Relaxed surfaces of Y2SeTe (R-3m)

Miller indices refer to the conventional cell with roughly a = 4.2 Å, c = 20.6 Å. A slab's termination, or an adsorbate's site, needn't be the most stable one. Unless it was free, the lattice is the bulk crystal's, which may come from another functional.

A (10-14) slab (5 Se, 5 Te and 10 Y atoms), relaxed in r2SCAN+rVV10:
20
Lattice="4.1855 0 0 0 8.4514 0 0 0 27.4824" pbc="T T F"
Te 2.093 2.119 7.506
Se 2.093 6.336 7.555
Y 0 4.401 7.972
Y 0 8.295 8.053
Y 2.093 6.505 10.522
Y 2.093 1.926 10.711
Se 0 8.443 10.794
Te 0 4.218 10.892
Y 0 0.148 13.557
Se 2.093 2.073 13.741
Te 2.093 6.299 13.741
Y 0 3.997 13.926
Te 0 8.379 16.591
Se 0 4.154 16.688
Y 2.093 2.22 16.772
Y 2.093 6.092 16.961
Y 0 4.302 19.429
Y 0 8.196 19.511
Se 2.093 6.261 19.928
Te 2.093 2.027 19.977

A (10-14) slab with Se2 beyond the crystal's formula (10 Se, 8 Te and 16 Y atoms), relaxed in r2SCAN+rVV10:
34
Lattice="4.1855 0 0 0 16.9027 0 0 0 27.4824" pbc="T T F"
Te 2.093 2.132 7.551
Se 2.093 6.178 7.839
Se 2.093 14.988 7.832
Y 0 4.384 7.986
Y 0 16.78 8.079
Y 2.093 6.628 10.632
Se 0 8.536 10.552
Te 0 12.615 10.605
Y 2.093 14.918 10.617
Y 2.093 1.935 10.779
Te 0 4.273 10.924
Se 0 16.874 10.858
Y 2.093 10.411 11.07
Y 0 8.612 13.475
Se 2.093 2.073 13.636
Y 0 0.155 13.715
Te 2.093 6.299 13.741
Te 2.093 14.75 13.741
Se 2.093 10.524 13.846
Y 0 12.442 13.767
Y 0 3.985 14.007
Y 2.093 2.186 16.413
Te 0 8.324 16.559
Se 0 12.625 16.624
Y 2.093 10.662 16.703
Se 0 4.061 16.931
Y 2.093 5.969 16.851
Y 2.093 14.582 16.866
Te 0 16.885 16.878
Y 0 12.72 19.404
Y 0 8.213 19.496
Se 2.093 6.419 19.643
Se 2.093 14.512 19.65
Te 2.093 10.465 19.931

A (10-14) slab with SeTe beyond the crystal's formula (8 Se, 8 Te and 14 Y atoms), relaxed in r2SCAN+rVV10:
30
Lattice="8.371 0 0 0 8.4514 0 0 0 24.5089" pbc="T T F"
Te 2.088 2.141 7.589
Te 6.258 2.105 7.667
Se 1.999 6.397 7.72
Se 6.339 6.433 7.809
Y 8.343 4.384 7.955
Y 4.134 8.327 8.08
Y 0.018 8.413 8.121
Y 2.112 6.532 10.592
Y 2.129 1.897 10.706
Te 4.163 4.221 10.674
Y 6.252 6.472 10.708
Y 6.242 1.971 10.811
Se 4.215 8.435 10.848
Te 0.026 4.215 10.868
Se 8.343 8.446 10.902
Se 2.121 2.079 13.607
Te 2.067 6.309 13.641
Y 4.222 0.102 13.698
Se 6.248 2.089 13.661
Y 8.334 0.176 13.803
Y 4.211 4.052 13.801
Te 6.301 6.303 13.835
Y 8.352 3.992 13.917
Y 2.075 2.111 16.388
Y 6.33 2.197 16.429
Y 2.121 6.14 16.554
Se 4.125 4.091 16.7
Se 0.094 4.127 16.789
Te 4.206 8.419 16.842
Te 0.005 8.383 16.92

A (10-14) slab with SeTe beyond the crystal's formula (8 Se, 8 Te and 14 Y atoms), relaxed in r2SCAN+rVV10:
30
Lattice="4.1855 0 0 0 16.9027 0 0 0 24.5089" pbc="T T F"
Te 2.093 10.469 7.448
Te 2.093 2.306 7.627
Se 2.093 6.418 7.578
Se 2.093 14.504 7.762
Y 0 4.439 7.932
Y 0 12.686 7.965
Y 0 8.345 8.187
Y 2.093 6.563 10.51
Y 2.093 14.988 10.493
Y 2.093 1.945 10.627
Y 2.093 10.358 10.667
Se 0 0.003 10.785
Te 0 4.266 10.892
Te 0 12.658 10.92
Se 0 8.462 10.995
Se 2.093 2.062 13.514
Te 2.093 6.258 13.617
Te 2.093 14.769 13.589
Se 2.093 10.521 13.724
Y 0 0.166 13.842
Y 0 8.579 13.882
Y 0 3.961 13.999
Y 0 12.438 14.016
Y 2.093 2.179 16.321
Y 2.093 14.741 16.544
Y 2.093 6.086 16.577
Se 0 12.923 16.747
Se 0 4.106 16.931
Te 0 8.218 16.882
Te 0 0.055 17.061

A (10-14) slab with Se2Te2 beyond the crystal's formula (8 Se, 8 Te and 12 Y atoms), relaxed in r2SCAN+rVV10:
28
Lattice="8.371 0 0 4.1855 8.4514 0 0 0 24.5089" pbc="T T F"
Se 6.109 2.045 7.562
Te 6.169 6.493 7.64
Te 10.526 6.412 7.669
Se 2.186 2.098 7.924
Y 4.238 4.097 8.034
Y 4.193 0.094 8.091
Y 8.286 0.313 8.112
Te 8.336 4.218 10.593
Y 6.292 6.417 10.79
Y 10.443 6.426 10.796
Se 0.012 0.021 10.851
Se 4.165 0.009 10.852
Y 2.076 2.068 10.863
Te 4.217 4.225 10.966
Te 6.246 2.153 13.543
Y 8.388 4.31 13.646
Se 6.299 6.37 13.657
Se 10.452 6.358 13.658
Y 4.206 8.404 13.713
Y 8.358 8.412 13.718
Te 2.128 2.161 13.916
Y 10.549 6.065 16.397
Y 6.271 6.284 16.418
Y 6.225 2.282 16.474
Se 8.277 4.28 16.585
Te 12.494 8.418 16.84
Se 4.355 4.333 16.946
Te 8.48 8.337 16.868
